Relaxed surfaces of CsBa2Ta3O10 (P4/mmm)

Miller indices refer to the conventional cell with roughly a = 4.0 Å, c = 15.9 Å. A slab's termination, or an adsorbate's site, needn't be the most stable one. Unless it was free, the lattice is the bulk crystal's, which may come from another functional.

A (211) slab (12 Ba, 6 Cs, 60 O and 18 Ta atoms), relaxed in r2SCAN with the first 41 atoms held:
96
Lattice="8.8609 0 0 -3.5444 16.0004 0 0 0 27.652" pbc="T T F"
O 7.089 6.909 11.713
Ba 0.886 14.225 11.789
Ta 7.089 5.158 11.908
O 2.658 4.765 11.951
O 5.317 12.315 12.002
O 7.089 2.548 12.199
O 2.658 0.589 12.417
Ta 7.089 0.589 12.417
Cs 0.886 8.589 12.417
O 3.544 14.63 12.635
O 5.317 4.863 12.832
Ta 3.544 12.02 12.926
O -0.886 12.413 12.882
Ba 0.886 2.954 13.045
O 3.544 10.269 13.121
O 5.317 0.687 13.298
O 3.544 7.105 13.474
Ba -2.658 14.421 13.55
O -0.886 4.961 13.713
Ta 3.544 5.354 13.669
O 1.772 12.511 13.763
O 3.544 2.744 13.96
Ta 3.544 0.785 14.178
O 7.975 0.785 14.178
Cs 6.203 8.785 14.178
O 0 14.827 14.397
O 1.772 5.059 14.593
O 4.43 12.609 14.644
Ta 0 12.217 14.687
Ba 6.203 3.15 14.806
O 0 10.466 14.883
O 1.772 0.883 15.059
O 0 7.301 15.235
Ba 2.658 14.617 15.311
Ta 0 5.55 15.43
O 4.43 5.158 15.474
O -1.772 12.708 15.524
O 0 2.94 15.721
Ta 0 0.981 15.939
O 4.43 0.981 15.939
Cs 2.658 8.982 15.939
O 5.738 5.502 7.417
O 2.427 15.45 7.859
O 5.34 2.438 8.317
O 2.607 12.416 8.317
Ta 5.159 4.383 8.637
O 0.879 4.631 8.602
Cs -0.562 7.902 8.578
Ta 5.155 0.598 8.913
O 0.567 0.202 8.955
Ba -0.474 2.683 9.155
O 3.518 4.793 9.346
Ba 4.293 14.113 9.433
O 1.698 9.804 9.524
O 3.503 0.039 9.58
Ta 1.685 11.594 9.632
O 6.28 4.515 10.124
O 0 12.351 10.139
Ta 1.672 5.165 10.178
O 1.623 6.934 10.157
O -2.148 10.68 10.323
Ta 1.626 0.34 10.445
O 1.805 2.21 10.371
O 6.173 0.428 10.467
Cs 4.327 8.473 10.613
O -1.982 14.15 10.684
O -0.031 4.644 11.114
O 2.702 12.265 11.102
Ta -1.79 12.221 11.159
O -0.005 0.425 11.54
Ba 4.276 2.729 11.493
O 5.29 14.972 16.025
O 7.09 5.265 16.296
O 0.826 12.83 16.372
Ta 5.426 12.59 16.568
O 6.948 0.824 16.698
Ba 2.504 3.266 16.748
O 5.388 7.653 16.704
O 5.391 10.83 16.833
Ta 5.475 5.894 16.993
O 0.75 5.204 17.149
O 5.318 3.385 17.36
O 3.554 13.018 17.362
Ba -0.843 15.058 17.365
O 0.733 1.063 17.69
Ta 5.398 1.589 17.806
Cs -1.21 9.38 17.906
Ta 1.823 12.518 17.972
O -2.708 13.361 18.111
O 3.777 1.149 18.517
Ba 7.78 3.962 18.613
O 1.501 10.869 18.592
O 5.802 5.671 18.773
Ba 4.418 15.291 18.811
O 1.335 13.944 18.978
O 6.615 1.604 19.215

A (211) slab (12 Ba, 6 Cs, 60 O and 18 Ta atoms), relaxed in r2SCAN with the first 35 atoms held:
96
Lattice="8.8609 0 0 -3.5444 16.0004 0 0 0 26.7714" pbc="T T F"
Ba 4.43 2.757 11.46
O -1.772 10.073 11.536
O 0 0.491 11.713
O 7.089 6.909 11.889
Ba 0.886 14.225 11.965
O 2.658 4.765 12.128
Ta 7.089 5.158 12.084
O 5.317 12.315 12.178
O 7.089 2.548 12.375
O 2.658 0.589 12.593
Ta 7.089 0.589 12.593
Cs 0.886 8.589 12.593
O 3.544 14.63 12.812
O 5.317 4.863 13.008
Ta 3.544 12.02 13.102
O -0.886 12.413 13.059
Ba 0.886 2.954 13.221
O 3.544 10.269 13.298
O 5.317 0.687 13.474
O 3.544 7.105 13.65
Ba -2.658 14.421 13.726
Ta 3.544 5.354 13.845
O -0.886 4.961 13.889
O 1.772 12.511 13.939
O 3.544 2.744 14.136
Ta 3.544 0.785 14.354
O 7.975 0.785 14.354
Cs 6.203 8.785 14.354
O 0 14.827 14.573
O 1.772 5.059 14.77
O 4.43 12.609 14.82
Ta 0 12.217 14.864
Ba 6.203 3.15 14.983
O 0 10.466 15.059
O 1.772 0.883 15.235
O 5.764 5.314 7.445
O 6.834 0.175 8.045
O 2.569 11.983 8.414
Ba -0.95 13.886 8.539
Cs -0.653 7.293 8.634
O 5.401 2.424 8.68
O 0.668 4.51 8.712
Ta 5.171 4.31 8.775
Ba 8.307 2.34 9.03
Ta 5.37 0.306 9.114
O -2.739 15.999 9.081
O 1.463 14.487 9.242
O 3.449 4.613 9.403
O -2.594 12.205 9.583
Ba 4.288 13.89 9.643
O 3.457 0.598 9.666
Ta 1.73 11.405 9.89
O 1.814 9.627 9.992
Ta 1.601 4.897 10.248
O 6.204 4.662 10.314
O 1.608 6.676 10.254
O -0.022 12.102 10.297
Ta 1.726 0.437 10.639
O 1.648 2.406 10.644
Cs 4.292 8.123 10.698
O 6.128 0.472 10.822
O -1.558 14.494 11.027
O -0.081 4.625 11.33
Ta -1.849 11.827 11.281
O 2.718 12.248 11.309
Ba 2.798 14.624 15.288
Ta 0.101 5.557 15.608
O 0.124 7.329 15.576
O -1.736 12.745 15.672
O 4.303 5.139 15.751
O -0.175 2.932 15.943
Cs 2.741 9.045 16.059
Ta 0.103 1.014 16.239
O 4.407 0.95 16.329
O 5.223 15.093 16.381
O 7.104 5.304 16.49
O 5.443 10.505 16.633
Ta 5.409 12.273 16.612
O 0.806 12.843 16.657
Ba 2.613 3.352 16.961
Ta 5.434 5.891 17.111
O 7.074 1.245 17.361
O 0.765 5.084 17.358
O 5.318 7.649 17.421
O 3.557 12.639 17.453
Ba -1.328 14.74 17.567
O 1.055 1.306 17.825
Ta 5.379 0.716 17.909
Cs -1.128 9.613 18.06
O -2.634 12.79 18.188
Ta 1.896 12.962 18.161
Ba 7.862 3.665 18.457
O 1.626 14.889 18.537
O 5.333 4.831 18.577
O 4.741 1.911 19.027
O 1.349 11.772 19.332

A (310) slab (18 Ba, 9 Cs, 90 O and 27 Ta atoms), relaxed in r2SCAN with the first 54 atoms held:
144
Lattice="12.5313 0 0 0 15.902 0 0 0 27.6581" pbc="T T F"
O 3.133 0 11.949
O 9.398 0 11.949
O 3.133 4.202 11.949
O 9.398 4.202 11.949
O 3.133 11.7 11.949
O 9.398 11.7 11.949
Ta 1.253 0 12.576
O 1.253 1.971 12.576
Ba 7.519 2.281 12.576
Ta 1.253 4.597 12.576
O 1.253 6.359 12.576
Cs 7.519 7.951 12.576
O 1.253 9.543 12.576
Ta 1.253 11.305 12.576
Ba 7.519 13.621 12.576
O 1.253 13.931 12.576
O 5.639 0 13.203
O 11.905 0 13.203
O 5.639 4.202 13.203
O 11.905 4.202 13.203
O 5.639 11.7 13.203
O 11.905 11.7 13.203
Ta 10.025 0 13.829
O 10.025 1.971 13.829
Ba 3.759 2.281 13.829
Ta 10.025 4.597 13.829
O 10.025 6.359 13.829
Cs 3.759 7.951 13.829
O 10.025 9.543 13.829
Ta 10.025 11.305 13.829
Ba 3.759 13.621 13.829
O 10.025 13.931 13.829
O 1.88 0 14.456
O 8.145 0 14.456
O 1.88 4.202 14.456
O 8.145 4.202 14.456
O 1.88 11.7 14.456
O 8.145 11.7 14.456
Ta 6.266 0 15.082
O 6.266 1.971 15.082
Ba 0 2.281 15.082
Ta 6.266 4.597 15.082
O 6.266 6.359 15.082
Cs 0 7.951 15.082
O 6.266 9.543 15.082
Ta 6.266 11.305 15.082
Ba 0 13.621 15.082
O 6.266 13.931 15.082
O 4.386 0 15.709
O 10.652 0 15.709
O 4.386 4.202 15.709
O 10.652 4.202 15.709
O 4.386 11.7 15.709
O 10.652 11.7 15.709
O 0.803 0.714 7.859
O 0.541 10.548 7.946
O 0.871 3.963 8.001
O 7.761 15.885 8.209
O 7.926 4.406 8.346
O 8.07 11.447 8.39
O 0.074 13.646 8.507
Ba 6.175 2.257 8.606
Ba 6.466 13.334 8.662
Cs 6.545 7.483 8.845
Ta 12.363 15.544 8.857
Ta 12.339 11.743 8.984
O 0.233 6.674 9.142
O 10.614 0.191 9.203
Ta 12.415 4.918 9.154
O 4.359 0.148 9.411
O 10.551 4.48 9.418
O 4.489 3.964 9.492
O 10.605 11.394 9.5
O 4.489 11.848 9.562
Ba 2.465 2.425 9.669
Ta 8.63 15.842 9.796
Ta 8.697 4.023 9.929
O 8.757 2.148 9.953
Cs 2.583 8.128 10.033
O 8.75 14.001 10.026
Ta 8.646 11.026 10.063
Ba 2.81 13.657 10.081
O 8.604 9.237 10.182
O 0.691 11.746 10.642
O 0.572 15.808 10.552
O 6.955 0.187 10.74
O 0.596 4.116 10.737
O 6.955 4.197 10.788
O 6.933 11.658 10.815
O 5.004 6.304 11.125
Ta 5.006 0.1 11.188
Ta 4.982 4.516 11.249
O 5.014 9.484 11.215
Ta 5.028 11.262 11.281
O 5.096 14.023 11.255
O 5.045 2.043 11.365
Ba 11.234 2.238 11.411
Cs 11.276 8.037 11.383
Ba 11.071 13.648 11.455
Ba 8.869 2.303 16.251
Ba 8.735 13.675 16.348
O 2.328 13.879 16.292
O 2.449 1.856 16.427
Ta 2.546 4.629 16.382
O 2.558 6.414 16.467
Cs 8.947 7.68 16.461
Ta 2.59 11.422 16.452
Ta 2.582 15.838 16.513
O 2.517 9.647 16.57
O 0.65 4.171 16.827
O 6.96 11.718 16.95
O 7.071 0.165 16.971
O 6.83 4.215 17.017
O 0.564 11.794 17.205
O 11.537 6.526 17.431
Ta 11.247 11.327 17.441
O 0.652 15.848 17.417
Ta 11.217 0.015 17.535
O 11.381 9.577 17.512
O 11.416 1.913 17.554
Ta 11.43 4.756 17.602
Cs 5.095 7.883 17.586
Ba 4.884 2.189 17.74
O 11.334 13.94 17.668
O 3.078 4.037 18.101
O 9.493 4.564 18.192
O 3.06 11.971 18.193
Ba 5.167 13.495 18.333
O 3.225 15.659 18.255
O 7.611 9.314 18.503
O 9.66 11.634 18.522
O 9.657 0.154 18.617
Ta 7.738 11.084 18.594
Ta 7.758 4.087 18.684
O 7.743 14.09 18.687
Ta 7.601 0.019 18.788
Cs 1.115 7.836 18.753
Ba 1.339 13.698 18.808
O 7.67 2.208 18.89
Ba 1.172 2.556 18.873
O 12.092 4.376 19.269
O 6.003 0.103 19.618
O 6.536 11.667 19.785
O 6.946 5.044 19.913

A (100) slab (6 Ba, 3 Cs, 30 O and 9 Ta atoms), relaxed in r2SCAN with the first 16 atoms held:
48
Lattice="3.9627 0 0 0 15.902 0 0 0 26.2868" pbc="T T F"
O 0 0 12.153
Ba 1.981 2.281 12.153
O 0 4.202 12.153
Cs 1.981 7.951 12.153
O 0 11.7 12.153
Ba 1.981 13.621 12.153
Ta 0 0 14.134
O 1.981 0 14.134
O 0 1.971 14.134
O 1.981 4.202 14.134
Ta 0 4.597 14.134
O 0 6.359 14.134
O 0 9.543 14.134
Ta 0 11.305 14.134
O 1.981 11.7 14.134
O 0 13.931 14.134
O 0 0 8.114
Ba 1.981 2.33 8.228
Ba 1.981 13.571 8.228
O 0 4.015 8.278
O 0 11.887 8.278
Cs 1.981 7.951 8.48
Ta 0 0 9.994
O 0 6.353 10.007
O 0 9.549 10.007
O 1.981 0 10.132
Ta 0 4.562 10.092
Ta 0 11.34 10.092
O 0 1.966 10.175
O 1.981 4.164 10.205
O 1.981 11.738 10.205
O 0 13.936 10.175
Ba 1.981 2.202 16.069
Ba 1.981 13.7 16.069
O 0 0 16.219
O 0 4.123 16.181
O 0 11.779 16.181
Cs 1.981 7.951 17.736
Ta 0 0 18.095
Ta 0 4.119 18.076
Ta 0 11.783 18.076
O 1.981 3.838 18.21
O 1.981 12.064 18.21
O 1.981 0 18.256
O 0 1.927 18.275
O 0 13.975 18.275
O 0 5.786 18.658
O 0 10.116 18.658
